Relaxed structures from a DFT study of Pt(MeCp)Me3 adsorbed on fluorinated monoclinic HfO2(001), with 7.6 bridging F per nm²

They can include metastable forms and reference structures, such as a clean host or a free molecule. Learned potentials proposed many of the starting structures, and made any amorphous part.

A slab (C9F16H16Hf32O56Pt), relaxed in r2SCAN+rVV10 with the first 28 atoms held:
130
Lattice="10.179 0 0 0 10.3684 0 0 0 31" pbc="T T F"
F 4.031 1.17 5
F 9.121 1.17 5
F 4.032 6.354 5
F 9.121 6.354 5
O 4.256 3.743 5.235
O 9.346 3.743 5.235
O 4.256 8.927 5.235
O 9.346 8.927 5.235
F 1.398 0.967 5.609
F 6.487 0.967 5.609
F 1.398 6.151 5.609
F 6.488 6.151 5.609
Hf 3.034 4.912 6.149
Hf 8.123 4.912 6.149
Hf 3.034 10.096 6.149
Hf 8.123 10.096 6.149
Hf 0.001 2.387 6.374
Hf 5.09 2.387 6.374
Hf 0.001 7.572 6.374
Hf 5.09 7.572 6.374
O 1.676 3.53 6.748
O 6.765 3.53 6.748
O 1.676 8.714 6.748
O 6.765 8.714 6.748
O 3.606 1.24 7.465
O 8.695 1.24 7.466
O 3.606 6.424 7.466
O 8.695 6.424 7.465
O 4.037 3.888 7.769
O 9.127 3.889 7.769
O 4.035 9.074 7.775
O 9.129 9.073 7.77
O 0.855 1.596 8.263
O 5.94 1.599 8.265
O 0.852 6.783 8.261
O 5.944 6.781 8.261
Hf 2.462 2.774 8.666
Hf 7.55 2.772 8.662
Hf 2.455 7.962 8.67
Hf 7.55 7.958 8.663
Hf 4.706 0.228 9.116
Hf 9.807 0.223 9.117
Hf 4.705 5.411 9.111
Hf 9.795 5.412 9.11
O 1.268 4.218 9.448
O 6.363 9.409 9.441
O 6.354 4.213 9.451
O 1.276 9.402 9.466
O 3.139 1.325 10.063
O 8.233 1.325 10.055
O 3.139 6.513 10.056
O 8.229 6.509 10.053
O 3.615 3.842 10.345
O 8.7 3.849 10.339
O 8.712 9.029 10.343
O 3.619 9.037 10.362
O 0.401 6.144 10.943
O 5.481 6.135 10.945
O 5.484 0.948 10.96
O 0.4 0.951 10.959
Hf 2.052 4.946 11.282
Hf 7.134 4.944 11.281
Hf 2.069 10.142 11.32
Hf 7.14 10.123 11.281
Hf 4.286 2.391 11.747
Hf 9.374 2.397 11.724
Hf 4.293 7.588 11.737
Hf 9.397 7.588 11.731
O 0.804 3.576 12.115
O 5.903 3.568 12.136
O 5.938 8.713 12.093
O 0.835 8.751 12.137
O 7.781 1.281 12.638
O 2.707 6.478 12.64
O 7.818 6.462 12.632
O 2.712 1.304 12.661
O 3.149 3.943 12.917
O 8.245 3.932 12.923
O 8.259 9.116 12.923
O 3.176 9.142 12.975
O 10.126 1.669 13.637
O 5.093 6.792 13.63
O 5.049 1.672 13.688
O 10.168 6.837 13.659
Hf 1.64 2.78 13.998
Hf 6.751 2.782 14.008
Hf 6.769 7.933 13.987
Hf 1.674 7.969 14.02
Hf 3.716 5.448 14.245
Hf 8.801 0.267 14.25
Hf 8.814 5.449 14.253
Hf 3.709 0.299 14.394
F 5.34 9.283 14.669
F 0.273 4.222 14.782
F 5.36 4.216 14.79
F 0.249 9.396 14.767
O 2.333 1.406 15.179
O 7.593 1.447 15.186
O 2.52 6.624 15.188
O 7.604 6.619 15.186
F 2.735 3.983 15.385
F 7.807 4.002 15.391
F 2.664 9.174 15.437
F 7.768 9.2 15.388
H 5.849 0.614 16.142
C 4.945 0.705 16.734
H 4.547 2.925 16.732
H 4.191 8.062 16.876
C 4.371 1.958 17.176
H 5.863 8.461 17.316
C 4.816 8.597 17.595
C 4.447 10.041 17.623
H 7.511 2.646 17.742
C 3.487 1.692 18.233
C 3.543 0.285 18.516
H 7.745 10.054 18.513
H 4.66 8.143 18.574
H 2.859 2.416 18.728
C 7.133 2.67 18.766
Pt 5.685 1.221 18.913
H 6.688 3.645 18.972
H 2.974 10.138 19.276
C 7.196 10.298 19.425
H 7.952 2.495 19.461
H 6.754 9.389 19.84
H 7.883 0.357 20.155
C 5.643 1.674 20.91
H 4.933 2.49 21.053
H 6.623 1.983 21.271
H 5.315 0.793 21.463

A slab (C9F16H16Hf32O56Pt), relaxed in r2SCAN+rVV10 with the first 28 atoms held:
130
Lattice="10.179 0 0 0 10.3684 0 0 0 31" pbc="T T F"
F 4.031 1.17 5
F 9.121 1.17 5
F 4.032 6.354 5
F 9.121 6.354 5
O 4.256 3.743 5.235
O 9.346 3.743 5.235
O 4.256 8.927 5.235
O 9.346 8.927 5.235
F 1.398 0.967 5.609
F 6.487 0.967 5.609
F 1.398 6.151 5.609
F 6.488 6.151 5.609
Hf 3.034 4.912 6.149
Hf 8.123 4.912 6.149
Hf 3.034 10.096 6.149
Hf 8.123 10.096 6.149
Hf 0.001 2.387 6.374
Hf 5.09 2.387 6.374
Hf 0.001 7.572 6.374
Hf 5.09 7.572 6.374
O 1.676 3.53 6.748
O 6.765 3.53 6.748
O 1.676 8.714 6.748
O 6.765 8.714 6.748
O 3.606 1.24 7.465
O 8.695 1.24 7.466
O 3.606 6.424 7.466
O 8.695 6.424 7.465
O 4.038 3.889 7.769
O 9.126 3.888 7.769
O 4.04 9.073 7.77
O 9.124 9.074 7.775
O 0.851 1.599 8.265
O 5.945 1.596 8.263
O 0.854 6.781 8.261
O 5.942 6.783 8.261
Hf 2.461 2.772 8.662
Hf 7.551 2.774 8.666
Hf 2.461 7.958 8.663
Hf 7.545 7.962 8.67
Hf 4.718 0.223 9.117
Hf 9.795 0.228 9.116
Hf 4.706 5.412 9.11
Hf 9.795 5.411 9.11
O 6.358 4.218 9.448
O 1.274 9.409 9.441
O 1.265 4.213 9.45
O 6.366 9.402 9.466
O 3.144 1.324 10.055
O 8.228 1.325 10.063
O 3.139 6.509 10.053
O 8.228 6.512 10.055
O 3.61 3.849 10.339
O 8.704 3.842 10.345
O 3.622 9.029 10.343
O 8.709 9.037 10.362
O 0.392 6.135 10.944
O 5.491 6.144 10.943
O 0.394 0.948 10.96
O 5.489 0.951 10.959
Hf 2.044 4.944 11.282
Hf 7.141 4.946 11.281
Hf 2.05 10.123 11.281
Hf 7.159 10.142 11.319
Hf 4.285 2.397 11.724
Hf 9.376 2.391 11.747
Hf 4.307 7.588 11.731
Hf 9.383 7.588 11.737
O 0.814 3.568 12.136
O 5.894 3.576 12.115
O 0.848 8.714 12.094
O 5.924 8.751 12.137
O 2.692 1.281 12.638
O 2.728 6.462 12.632
O 7.796 6.478 12.64
O 7.802 1.304 12.661
O 3.155 3.932 12.923
O 8.239 3.942 12.917
O 3.17 9.116 12.923
O 8.266 9.142 12.975
O 5.037 1.669 13.637
O 0.003 6.792 13.63
O 10.14 1.671 13.687
O 5.079 6.837 13.659
Hf 1.662 2.782 14.008
Hf 6.73 2.78 13.998
Hf 1.679 7.933 13.987
Hf 6.763 7.969 14.019
Hf 8.805 5.448 14.245
Hf 3.712 0.267 14.25
Hf 3.724 5.449 14.253
Hf 8.799 0.299 14.394
F 0.248 9.279 14.672
F 0.272 4.217 14.788
F 5.362 4.222 14.782
F 5.337 9.394 14.767
O 2.505 1.448 15.186
O 7.424 1.406 15.179
O 2.514 6.62 15.186
O 7.61 6.625 15.188
F 2.717 4.002 15.391
F 7.824 3.984 15.385
F 2.676 9.202 15.388
F 7.751 9.175 15.436
H 0.771 0.601 16.155
C 10.041 0.707 16.736
H 9.672 2.932 16.715
H 9.247 8.072 16.888
C 9.476 1.969 17.16
H 0.739 8.459 17.341
C 9.87 8.607 17.609
C 9.515 10.055 17.621
H 2.441 2.598 17.768
C 8.57 1.72 18.203
C 8.601 0.314 18.495
H 9.701 8.162 18.59
H 2.614 10.021 18.606
H 7.942 2.455 18.682
C 2.051 2.64 18.788
Pt 0.567 1.226 18.927
H 1.628 3.627 18.98
H 8.011 10.179 19.246
H 2.858 2.449 19.495
C 2.038 10.28 19.497
H 1.566 9.382 19.901
H 2.707 0.332 20.248
C 0.49 1.719 20.913
H 9.974 2.552 21.023
H 1.467 2.013 21.291
H 0.13 0.856 21.476

A slab (C9F16H16Hf32O56Pt), relaxed in r2SCAN+rVV10 with the first 28 atoms held:
130
Lattice="10.179 0 0 0 10.3684 0 0 0 31" pbc="T T F"
F 4.031 1.17 5
F 9.121 1.17 5
F 4.032 6.354 5
F 9.121 6.354 5
O 4.256 3.743 5.235
O 9.346 3.743 5.235
O 4.256 8.927 5.235
O 9.346 8.927 5.235
F 1.398 0.967 5.609
F 6.487 0.967 5.609
F 1.398 6.151 5.609
F 6.488 6.151 5.609
Hf 3.034 4.912 6.149
Hf 8.123 4.912 6.149
Hf 3.034 10.096 6.149
Hf 8.123 10.096 6.149
Hf 0.001 2.387 6.374
Hf 5.09 2.387 6.374
Hf 0.001 7.572 6.374
Hf 5.09 7.572 6.374
O 1.676 3.53 6.748
O 6.765 3.53 6.748
O 1.676 8.714 6.748
O 6.765 8.714 6.748
O 3.606 1.24 7.465
O 8.695 1.24 7.466
O 3.606 6.424 7.466
O 8.695 6.424 7.465
O 4.035 3.889 7.775
O 9.129 3.889 7.771
O 4.037 9.072 7.769
O 9.127 9.073 7.768
O 0.853 1.598 8.261
O 5.944 1.596 8.26
O 0.855 6.78 8.264
O 5.941 6.781 8.264
Hf 2.455 2.778 8.67
Hf 7.55 2.774 8.663
Hf 2.462 7.958 8.666
Hf 7.55 7.956 8.662
Hf 4.705 0.228 9.111
Hf 9.795 0.228 9.11
Hf 4.706 5.412 9.116
Hf 9.807 5.407 9.117
O 6.36 4.219 9.446
O 1.268 9.401 9.448
O 6.354 9.398 9.45
O 1.275 4.217 9.467
O 3.139 1.328 10.055
O 8.228 1.325 10.053
O 3.138 6.508 10.064
O 8.234 6.508 10.055
O 8.71 3.845 10.345
O 3.615 9.027 10.344
O 8.7 9.033 10.34
O 3.619 3.853 10.362
O 0.4 0.96 10.944
O 5.483 0.956 10.944
O 0.4 6.135 10.959
O 5.486 6.135 10.955
Hf 7.139 4.939 11.282
Hf 2.068 4.956 11.32
Hf 2.052 10.13 11.28
Hf 7.133 10.128 11.282
Hf 4.293 2.406 11.739
Hf 9.393 2.402 11.732
Hf 4.286 7.574 11.745
Hf 9.376 7.582 11.724
O 5.928 3.544 12.111
O 0.833 3.566 12.137
O 0.806 8.76 12.116
O 5.904 8.751 12.132
O 2.707 1.294 12.637
O 7.812 1.278 12.633
O 7.784 6.465 12.636
O 2.713 6.486 12.665
O 8.256 3.93 12.924
O 3.15 9.126 12.916
O 8.245 9.115 12.923
O 3.176 3.957 12.973
O 5.088 1.613 13.633
O 10.13 6.852 13.638
O 10.163 1.651 13.657
O 5.055 6.846 13.675
Hf 1.673 2.78 14.016
Hf 6.762 2.754 13.997
Hf 1.643 7.963 13.999
Hf 6.753 7.962 14.004
Hf 3.713 0.263 14.244
Hf 8.804 5.45 14.248
Hf 8.81 0.265 14.253
Hf 3.711 5.483 14.393
F 5.325 4.086 14.725
F 0.246 4.208 14.769
F 0.274 9.406 14.78
F 5.368 9.406 14.774
O 2.506 1.428 15.184
O 7.601 1.435 15.186
O 2.34 6.588 15.185
O 7.598 6.631 15.184
F 2.657 3.979 15.428
F 7.769 4.02 15.389
F 2.743 9.16 15.385
F 7.806 9.184 15.392
H 5.875 5.792 16.201
C 4.952 5.998 16.729
H 4.918 8.242 16.806
C 4.523 7.3 17.157
H 4.28 3.97 17.45
C 4.191 5.044 17.51
C 3.486 7.148 18.097
C 3.267 5.744 18.311
H 7.321 4.53 18.443
H 7.613 7.681 18.409
H 2.913 7.947 18.544
H 1.246 5.177 18.656
Pt 5.492 6.285 18.993
C 2.21 5.148 19.173
C 6.965 7.686 19.288
H 2.43 4.107 19.407
C 6.919 4.865 19.401
H 6.499 8.668 19.393
H 6.461 4.023 19.922
H 7.727 5.267 20.012
H 2.099 5.7 20.108
H 7.556 7.474 20.179
C 5.231 6.343 21.023
H 4.519 5.561 21.292
H 4.83 7.321 21.294
H 6.165 6.176 21.557

A slab (C9F16H16Hf32O56Pt), relaxed in r2SCAN+rVV10 with the first 28 atoms held:
130
Lattice="10.179 0 0 0 10.3684 0 0 0 31" pbc="T T F"
F 4.031 1.17 5
F 9.121 1.17 5
F 4.032 6.354 5
F 9.121 6.354 5
O 4.256 3.743 5.235
O 9.346 3.743 5.235
O 4.256 8.927 5.235
O 9.346 8.927 5.235
F 1.398 0.967 5.609
F 6.487 0.967 5.609
F 1.398 6.151 5.609
F 6.488 6.151 5.609
Hf 3.034 4.912 6.149
Hf 8.123 4.912 6.149
Hf 3.034 10.096 6.149
Hf 8.123 10.096 6.149
Hf 0.001 2.387 6.374
Hf 5.09 2.387 6.374
Hf 0.001 7.572 6.374
Hf 5.09 7.572 6.374
O 1.676 3.53 6.748
O 6.765 3.53 6.748
O 1.676 8.714 6.748
O 6.765 8.714 6.748
O 3.606 1.24 7.465
O 8.695 1.24 7.466
O 3.606 6.424 7.466
O 8.695 6.424 7.465
O 4.035 3.89 7.776
O 9.129 3.889 7.77
O 4.037 9.072 7.769
O 9.127 9.073 7.768
O 0.853 1.598 8.261
O 5.943 1.596 8.261
O 0.855 6.78 8.264
O 5.94 6.783 8.266
Hf 2.455 2.778 8.67
Hf 7.55 2.774 8.663
Hf 2.462 7.958 8.667
Hf 7.55 7.956 8.662
Hf 4.706 0.227 9.111
Hf 9.795 0.227 9.11
Hf 4.706 5.412 9.116
Hf 9.807 5.407 9.117
O 6.364 4.225 9.441
O 1.269 9.402 9.448
O 1.276 4.217 9.466
O 6.354 9.396 9.451
O 3.139 1.328 10.055
O 8.228 1.325 10.053
O 3.139 6.508 10.063
O 8.233 6.508 10.055
O 8.712 3.844 10.343
O 3.615 9.026 10.345
O 8.7 9.032 10.339
O 3.619 3.852 10.362
O 5.481 0.95 10.945
O 0.402 0.96 10.943
O 0.399 6.134 10.959
O 5.483 6.131 10.961
Hf 7.14 4.939 11.281
Hf 2.069 4.957 11.32
Hf 2.052 10.13 11.282
Hf 7.134 10.127 11.282
Hf 4.293 2.403 11.737
Hf 9.397 2.403 11.73
Hf 4.286 7.575 11.748
Hf 9.374 7.581 11.725
O 5.939 3.526 12.091
O 0.836 3.565 12.136
O 0.804 8.76 12.115
O 5.903 8.752 12.137
O 2.707 1.292 12.64
O 7.818 1.277 12.632
O 7.781 6.465 12.638
O 2.712 6.487 12.661
O 8.26 3.931 12.922
O 3.149 9.126 12.917
O 8.245 9.115 12.923
O 3.176 3.957 12.975
O 5.093 1.607 13.631
O 10.125 6.853 13.638
O 10.168 1.652 13.659
O 5.048 6.856 13.688
Hf 6.769 2.747 13.986
Hf 1.675 2.784 14.019
Hf 1.64 7.964 13.998
Hf 6.751 7.966 14.008
Hf 3.717 0.262 14.246
Hf 8.814 0.264 14.253
Hf 8.801 5.451 14.25
Hf 3.709 5.482 14.394
F 5.343 4.101 14.663
F 0.25 4.211 14.766
F 0.274 9.406 14.783
F 5.36 9.398 14.792
O 2.52 1.438 15.188
O 7.604 1.433 15.186
O 2.332 6.589 15.18
O 7.592 6.629 15.186
F 2.666 3.987 15.437
F 7.77 4.014 15.387
F 2.736 9.165 15.386
F 7.808 9.184 15.391
H 5.845 5.803 16.136
C 4.943 5.878 16.734
H 4.226 2.858 16.846
H 4.519 8.092 16.757
C 4.359 7.119 17.193
H 5.895 3.266 17.289
C 4.848 3.39 17.571
C 4.465 4.83 17.616
H 7.492 7.848 17.745
C 3.488 6.832 18.256
H 4.697 2.923 18.545
H 7.781 4.888 18.459
C 3.562 5.422 18.524
H 2.856 7.543 18.764
C 7.123 7.85 18.773
Pt 5.698 6.376 18.91
H 6.666 8.815 19
H 3.007 4.892 19.283
C 7.235 5.1 19.382
H 7.952 7.675 19.457
H 6.811 4.174 19.776
H 7.919 5.522 20.117
C 5.672 6.79 20.916
H 4.939 7.579 21.085
H 6.647 7.124 21.268
H 5.382 5.889 21.458
